Relaxed structures from a DFT study of the recoil ejection of H from the surface of Ru(0001), with a full layer of H in fcc hollows

They can include metastable forms, forms that only their symmetry keeps from distorting, and reference structures, such as a clean host or a free molecule. Many lattices were held, and may come from another functional. Learned potentials proposed many of the starting structures, and made any amorphous part.

A slab (16 H and 64 Ru atoms), relaxed in r2SCAN with the first 32 atoms held:
80
Lattice="10.788 0 0 -5.394 9.3427 0 0 0 21.4" pbc="T T F"
Ru 0 1.557 2
Ru 2.697 1.557 2
Ru 5.394 1.557 2
Ru 8.091 1.557 2
Ru -1.349 3.893 2
Ru 1.349 3.893 2
Ru 4.045 3.893 2
Ru 6.743 3.893 2
Ru -2.697 6.229 2
Ru 0 6.229 2
Ru 2.697 6.229 2
Ru 5.394 6.229 2
Ru -4.045 8.564 2
Ru -1.349 8.564 2
Ru 1.349 8.564 2
Ru 4.046 8.564 2
Ru 1.349 0.779 4.126
Ru 4.046 0.779 4.126
Ru 6.743 0.779 4.126
Ru 9.44 0.779 4.126
Ru 0 3.114 4.126
Ru 2.697 3.114 4.126
Ru 5.394 3.114 4.126
Ru 8.091 3.114 4.126
Ru -1.349 5.45 4.126
Ru 1.349 5.45 4.126
Ru 4.046 5.45 4.126
Ru 6.743 5.45 4.126
Ru -2.697 7.786 4.126
Ru 0 7.786 4.126
Ru 2.697 7.786 4.126
Ru 5.394 7.786 4.126
Ru -0.001 1.559 6.236
Ru 2.695 1.559 6.236
Ru 5.393 1.559 6.236
Ru 8.089 1.559 6.236
Ru -1.351 3.894 6.236
Ru 1.347 3.893 6.237
Ru 4.043 3.894 6.236
Ru 6.741 3.893 6.236
Ru -2.698 6.23 6.237
Ru -0.002 6.23 6.236
Ru 2.696 6.23 6.236
Ru 5.391 6.23 6.236
Ru -4.048 8.566 6.236
Ru -1.35 8.565 6.237
Ru 1.346 8.566 6.236
Ru 4.044 8.565 6.236
Ru 1.346 0.779 8.344
Ru 4.043 0.78 8.344
Ru 6.74 0.78 8.344
Ru 9.438 0.78 8.344
Ru -0.002 3.116 8.342
Ru 2.696 3.116 8.344
Ru 5.392 3.116 8.342
Ru 8.09 3.116 8.344
Ru -1.35 5.451 8.344
Ru 1.346 5.452 8.345
Ru 4.043 5.451 8.344
Ru 6.74 5.451 8.344
Ru -2.7 7.787 8.343
Ru -0.001 7.787 8.345
Ru 2.694 7.787 8.343
Ru 5.393 7.787 8.344
H 2.697 0.002 9.378
H 5.391 0.003 9.378
H 8.089 0.002 9.378
H 10.786 0.001 9.379
H 1.348 2.337 9.377
H 4.045 2.337 9.378
H 6.741 2.338 9.377
H 9.437 2.337 9.378
H -0.002 4.672 9.378
H 2.696 4.672 9.379
H 5.392 4.671 9.378
H 8.089 4.673 9.377
H -4.047 7.007 9.378
H -1.352 7.009 9.378
H 1.348 7.009 9.38
H 4.045 7.009 9.378
